Relaxed structures from a DFT study of CH3C(O)2CC(CH2)O adsorbed on Mo(111)

They can include metastable forms and reference structures, such as a clean host or a free molecule. Learned potentials proposed many of the starting structures, and made any amorphous part.

A slab (C5H5Mo84O3), relaxed in rev-vdW-DF2 with the first 42 atoms held:
97
Lattice="11.7814 0 0 -5.8907 10.203 0 0 0 27.5" pbc="T T F"
Mo 9.257 0.486 6
Mo 1.683 1.943 6
Mo 5.891 3.401 6
Mo -1.683 4.859 6
Mo 2.525 6.316 6
Mo 6.732 7.774 6
Mo -0.841 9.231 6
Mo 6.732 0.972 6.909
Mo -0.841 2.429 6.909
Mo 3.366 3.887 6.909
Mo 7.574 5.344 6.909
Mo 0 6.802 6.909
Mo 4.208 8.26 6.909
Mo -3.366 9.717 6.909
Mo 0 0 7.818
Mo 4.208 1.458 7.818
Mo 8.415 2.915 7.818
Mo 0.842 4.373 7.818
Mo 5.049 5.83 7.818
Mo -2.525 7.288 7.818
Mo 1.683 8.745 7.818
Mo 9.257 0.486 8.727
Mo 1.683 1.943 8.727
Mo 5.891 3.401 8.727
Mo -1.683 4.859 8.727
Mo 2.525 6.316 8.727
Mo 6.732 7.774 8.727
Mo -0.841 9.231 8.727
Mo 6.732 0.972 9.636
Mo -0.841 2.429 9.636
Mo 3.366 3.887 9.636
Mo 7.574 5.344 9.636
Mo 0 6.802 9.636
Mo 4.208 8.26 9.636
Mo -3.366 9.717 9.636
Mo 0 0 10.545
Mo 4.208 1.458 10.545
Mo 8.415 2.915 10.545
Mo 0.842 4.373 10.545
Mo 5.049 5.83 10.545
Mo -2.525 7.288 10.545
Mo 1.683 8.745 10.545
Mo 9.252 0.485 11.464
Mo 1.688 1.942 11.465
Mo 5.893 3.397 11.464
Mo -1.687 4.859 11.47
Mo 2.525 6.319 11.466
Mo 6.732 7.771 11.466
Mo -0.842 9.225 11.474
Mo 6.727 0.963 12.387
Mo -0.846 2.422 12.381
Mo 3.369 3.888 12.393
Mo 7.585 5.329 12.377
Mo -0.004 6.796 12.399
Mo 4.194 8.263 12.396
Mo -3.371 9.71 12.358
Mo 4.179 1.43 13.299
Mo 8.412 2.922 13.296
Mo 0.838 4.368 13.299
Mo 5.042 5.825 13.29
Mo -2.542 7.294 13.313
Mo 1.705 8.748 13.305
Mo 5.888 10.199 13.279
Mo 6.715 7.777 14.128
Mo 1.653 1.928 14.212
Mo 5.886 3.394 14.229
Mo 9.28 0.471 14.268
Mo -1.707 4.889 14.289
Mo 2.513 6.323 14.251
Mo -0.858 9.187 14.254
Mo 6.7 0.965 15.005
Mo -0.854 2.422 15.016
Mo 3.377 3.867 15.024
Mo 0.034 6.79 15.034
Mo 7.555 5.319 15.085
Mo 4.221 8.254 15.124
Mo -3.398 9.733 15.13
Mo 8.409 2.856 15.747
Mo 0.834 4.373 15.74
Mo 4.206 1.44 15.777
Mo 5.032 5.795 15.789
Mo -2.504 7.268 15.821
Mo 1.664 8.774 15.758
Mo 11.691 0.154 15.899
C -4.139 8.199 16.885
O 6.767 5.925 16.992
O 5.161 7.541 16.966
C 2.999 0.142 17.348
C -4.142 9.568 17.334
C 6.532 7.288 17.425
H 2.816 1.139 17.796
H -2.046 9.816 17.812
O -5.288 10.174 17.753
C 6.508 7.292 18.947
H 5.777 6.546 19.289
H 7.501 7.027 19.334
H 6.219 8.283 19.316

A slab (C5H5Mo84O3), relaxed in rev-vdW-DF2 with the first 42 atoms held:
97
Lattice="11.7814 0 0 -5.8907 10.203 0 0 0 27.5" pbc="T T F"
Mo 9.257 0.486 6
Mo 1.683 1.943 6
Mo 5.891 3.401 6
Mo -1.683 4.859 6
Mo 2.525 6.316 6
Mo 6.732 7.774 6
Mo -0.841 9.231 6
Mo 6.732 0.972 6.909
Mo -0.841 2.429 6.909
Mo 3.366 3.887 6.909
Mo 7.574 5.344 6.909
Mo 0 6.802 6.909
Mo 4.208 8.26 6.909
Mo -3.366 9.717 6.909
Mo 0 0 7.818
Mo 4.208 1.458 7.818
Mo 8.415 2.915 7.818
Mo 0.842 4.373 7.818
Mo 5.049 5.83 7.818
Mo -2.525 7.288 7.818
Mo 1.683 8.745 7.818
Mo 9.257 0.486 8.727
Mo 1.683 1.943 8.727
Mo 5.891 3.401 8.727
Mo -1.683 4.859 8.727
Mo 2.525 6.316 8.727
Mo 6.732 7.774 8.727
Mo -0.841 9.231 8.727
Mo 6.732 0.972 9.636
Mo -0.841 2.429 9.636
Mo 3.366 3.887 9.636
Mo 7.574 5.344 9.636
Mo 0 6.802 9.636
Mo 4.208 8.26 9.636
Mo -3.366 9.717 9.636
Mo 0 0 10.545
Mo 4.208 1.458 10.545
Mo 8.415 2.915 10.545
Mo 0.842 4.373 10.545
Mo 5.049 5.83 10.545
Mo -2.525 7.288 10.545
Mo 1.683 8.745 10.545
Mo 9.251 0.486 11.465
Mo 1.689 1.942 11.469
Mo 5.889 3.398 11.465
Mo -1.687 4.854 11.465
Mo 2.522 6.316 11.467
Mo 6.738 7.771 11.469
Mo -0.849 9.23 11.471
Mo 6.718 0.977 12.391
Mo -0.841 2.411 12.38
Mo 3.367 3.881 12.405
Mo 7.572 5.329 12.356
Mo -0.006 6.802 12.393
Mo 4.206 8.259 12.39
Mo -3.365 9.708 12.378
Mo 4.177 1.44 13.308
Mo 8.398 2.92 13.301
Mo 0.838 4.367 13.3
Mo 5.06 5.828 13.277
Mo -2.545 7.289 13.307
Mo 1.677 8.75 13.296
Mo -5.875 10.196 13.277
Mo 9.257 0.496 14.242
Mo 1.648 1.913 14.22
Mo -1.691 4.847 14.213
Mo 2.53 6.289 14.244
Mo 6.708 7.755 14.178
Mo -0.852 9.228 14.239
Mo 5.858 3.44 14.256
Mo 6.7 0.981 15.014
Mo -0.859 2.402 15.02
Mo 3.35 3.87 15.036
Mo -0.007 6.798 15.015
Mo 4.183 8.277 15.001
Mo 7.573 5.318 15.08
Mo -3.39 9.689 15.182
Mo 0.822 4.356 15.739
Mo 1.666 8.766 15.739
Mo 4.183 1.452 15.787
Mo 8.402 2.849 15.762
Mo 5.06 5.94 15.846
Mo -2.481 7.223 15.846
Mo 11.639 0.043 15.9
O 8.079 5.948 17.033
C -3.9 8.257 17.009
C 2.884 0.341 17.386
O 5.919 6.654 17.43
C -4.144 9.608 17.392
H 2.577 1.341 17.742
C 7.253 6.991 17.651
O -5.376 10.04 17.771
H -2.12 10.143 17.905
C 7.517 7.002 19.152
H -3.2 7.18 19.359
H 7.221 6.029 19.566
H 6.915 7.795 19.618

A slab (C5H5Mo84O3), relaxed in rev-vdW-DF2 with the first 42 atoms held:
97
Lattice="11.7814 0 0 -5.8907 10.203 0 0 0 27.5" pbc="T T F"
Mo 9.257 0.486 6
Mo 1.683 1.943 6
Mo 5.891 3.401 6
Mo -1.683 4.859 6
Mo 2.525 6.316 6
Mo 6.732 7.774 6
Mo -0.841 9.231 6
Mo 6.732 0.972 6.909
Mo -0.841 2.429 6.909
Mo 3.366 3.887 6.909
Mo 7.574 5.344 6.909
Mo 0 6.802 6.909
Mo 4.208 8.26 6.909
Mo -3.366 9.717 6.909
Mo 0 0 7.818
Mo 4.208 1.458 7.818
Mo 8.415 2.915 7.818
Mo 0.842 4.373 7.818
Mo 5.049 5.83 7.818
Mo -2.525 7.288 7.818
Mo 1.683 8.745 7.818
Mo 9.257 0.486 8.727
Mo 1.683 1.943 8.727
Mo 5.891 3.401 8.727
Mo -1.683 4.859 8.727
Mo 2.525 6.316 8.727
Mo 6.732 7.774 8.727
Mo -0.841 9.231 8.727
Mo 6.732 0.972 9.636
Mo -0.841 2.429 9.636
Mo 3.366 3.887 9.636
Mo 7.574 5.344 9.636
Mo 0 6.802 9.636
Mo 4.208 8.26 9.636
Mo -3.366 9.717 9.636
Mo 0 0 10.545
Mo 4.208 1.458 10.545
Mo 8.415 2.915 10.545
Mo 0.842 4.373 10.545
Mo 5.049 5.83 10.545
Mo -2.525 7.288 10.545
Mo 1.683 8.745 10.545
Mo 9.252 0.486 11.457
Mo 1.686 1.95 11.467
Mo 5.887 3.404 11.469
Mo -1.68 4.854 11.469
Mo 2.521 6.319 11.472
Mo 6.733 7.768 11.462
Mo -0.846 9.235 11.471
Mo 6.712 0.966 12.377
Mo -0.83 2.436 12.39
Mo 3.368 3.887 12.394
Mo 7.575 5.329 12.4
Mo -0.003 6.806 12.4
Mo 4.207 8.261 12.353
Mo -3.371 9.719 12.387
Mo 4.211 1.454 13.304
Mo 8.413 2.917 13.302
Mo 0.829 4.353 13.31
Mo 5.042 5.86 13.305
Mo -2.532 7.279 13.305
Mo 1.68 8.753 13.311
Mo 5.883 10.2 13.269
Mo 9.265 0.489 14.102
Mo 2.496 6.337 14.229
Mo 6.724 7.789 14.203
Mo 1.65 1.928 14.267
Mo 5.88 3.408 14.252
Mo -1.684 4.859 14.254
Mo -0.838 9.231 14.282
Mo 3.379 3.917 15.02
Mo 7.544 5.324 15.046
Mo -0.016 6.793 15.037
Mo -3.392 9.716 15.032
Mo 6.726 0.979 15.076
Mo -0.855 2.417 15.106
Mo 4.198 8.27 15.078
Mo -2.524 7.279 15.745
Mo 4.146 1.469 15.75
Mo 8.416 2.885 15.802
Mo 0.875 4.384 15.759
Mo 5.054 5.851 15.802
Mo 1.684 8.76 15.819
Mo -5.81 10.184 15.853
C 3.43 9.614 16.887
O 7.716 1.253 16.978
O 9.915 1.895 17.004
O 4.428 7.479 17.076
C 9.026 0.812 17.434
C 4.541 8.825 17.376
C 5.784 9.301 17.909
H 6.49 8.542 18.251
H 11.658 0.021 18.502
C 8.959 0.836 18.957
H 8.222 0.099 19.303
H 8.644 1.839 19.274
H 9.93 0.608 19.411

A slab (C5H5Mo84O3), relaxed in rev-vdW-DF2 with the first 42 atoms held:
97
Lattice="11.7814 0 0 -5.8907 10.203 0 0 0 27.5" pbc="T T F"
Mo 9.257 0.486 6
Mo 1.683 1.943 6
Mo 5.891 3.401 6
Mo -1.683 4.859 6
Mo 2.525 6.316 6
Mo 6.732 7.774 6
Mo -0.841 9.231 6
Mo 6.732 0.972 6.909
Mo -0.841 2.429 6.909
Mo 3.366 3.887 6.909
Mo 7.574 5.344 6.909
Mo 0 6.802 6.909
Mo 4.208 8.26 6.909
Mo -3.366 9.717 6.909
Mo 0 0 7.818
Mo 4.208 1.458 7.818
Mo 8.415 2.915 7.818
Mo 0.842 4.373 7.818
Mo 5.049 5.83 7.818
Mo -2.525 7.288 7.818
Mo 1.683 8.745 7.818
Mo 9.257 0.486 8.727
Mo 1.683 1.943 8.727
Mo 5.891 3.401 8.727
Mo -1.683 4.859 8.727
Mo 2.525 6.316 8.727
Mo 6.732 7.774 8.727
Mo -0.841 9.231 8.727
Mo 6.732 0.972 9.636
Mo -0.841 2.429 9.636
Mo 3.366 3.887 9.636
Mo 7.574 5.344 9.636
Mo 0 6.802 9.636
Mo 4.208 8.26 9.636
Mo -3.366 9.717 9.636
Mo 0 0 10.545
Mo 4.208 1.458 10.545
Mo 8.415 2.915 10.545
Mo 0.842 4.373 10.545
Mo 5.049 5.83 10.545
Mo -2.525 7.288 10.545
Mo 1.683 8.745 10.545
Mo 9.26 0.482 11.467
Mo 1.688 1.941 11.468
Mo 5.896 3.408 11.463
Mo -1.677 4.855 11.465
Mo 2.516 6.324 11.473
Mo 6.725 7.781 11.468
Mo -0.842 9.232 11.468
Mo 6.745 0.983 12.369
Mo -0.834 2.419 12.382
Mo 3.363 3.885 12.391
Mo 7.57 5.352 12.38
Mo 0.003 6.792 12.373
Mo 4.193 8.263 12.409
Mo -3.381 9.701 12.403
Mo 4.21 1.47 13.287
Mo 8.406 2.91 13.287
Mo 0.829 4.383 13.287
Mo 5.04 5.846 13.302
Mo -2.525 7.28 13.275
Mo 1.655 8.739 13.327
Mo -5.86 10.188 13.315
Mo -0.855 9.204 14.104
Mo 9.258 0.483 14.249
Mo 5.874 3.4 14.249
Mo -1.71 4.868 14.21
Mo 1.723 1.922 14.26
Mo 2.504 6.334 14.256
Mo 6.756 7.791 14.281
Mo -0.826 2.429 14.998
Mo 3.345 3.938 15.023
Mo 7.562 5.35 15.013
Mo 4.159 8.276 15.048
Mo 6.745 0.991 15.053
Mo -3.322 9.697 15.133
Mo -0.027 6.764 15.156
Mo 4.197 1.55 15.747
Mo 8.45 2.943 15.74
Mo 5.037 5.849 15.742
Mo 11.768 0.006 15.76
Mo 0.819 4.332 15.765
Mo -2.675 7.162 15.908
Mo 1.606 8.819 15.884
O -1.882 10.044 16.894
O 6.356 0.222 16.981
C -0.139 8.2 16.963
C 0.069 5.764 17.4
C -0.728 6.989 17.411
C -0.622 9.557 17.425
H -0.52 4.907 17.778
O -2.033 6.943 17.788
H 1.048 5.88 17.894
C -0.707 9.661 18.941
H 4.974 0.501 19.214
H -1.516 9.017 19.308
H 0.245 9.353 19.395
